Relaxed structures: Nb11Os

Hydrostatic pressure was applied to Nb11Os. The atoms and the lattice relaxed at each pressure.

Nb11Os (Immm), at 3 GPa, relaxed in r2SCAN:
{"group": "Immm", "cell": {"a": 4.615, "b": 6.531, "c": 13.768}, "sites": [["Nb", "2a", 0, 0, 0], ["Nb", "4h", 0, 0.2437, 0.5], ["Nb", "4i", 0, 0, 0.3336], ["Nb", "4j", 0, 0.5, 0.3345], ["Nb", "8l", 0, 0.2532, 0.1637], ["Os", "2d", 0, 0.5, 0]]}

Nb11Os (Immm), at 6 GPa, relaxed in r2SCAN:
{"group": "Immm", "cell": {"a": 4.591, "b": 6.499, "c": 13.708}, "sites": [["Nb", "2a", 0, 0, 0], ["Nb", "4h", 0, 0.2441, 0.5], ["Nb", "4i", 0, 0, 0.3338], ["Nb", "4j", 0, 0.5, 0.3344], ["Nb", "8l", 0, 0.253, 0.1639], ["Os", "2d", 0, 0.5, 0]]}

Nb11Os (Immm), at 12 GPa, relaxed in r2SCAN:
{"group": "Immm", "cell": {"a": 4.549, "b": 6.438, "c": 13.598}, "sites": [["Nb", "2a", 0, 0, 0], ["Nb", "4h", 0, 0.2448, 0.5], ["Nb", "4i", 0, 0, 0.3341], ["Nb", "4j", 0, 0.5, 0.3342], ["Nb", "8l", 0, 0.2527, 0.1642], ["Os", "2d", 0, 0.5, 0]]}
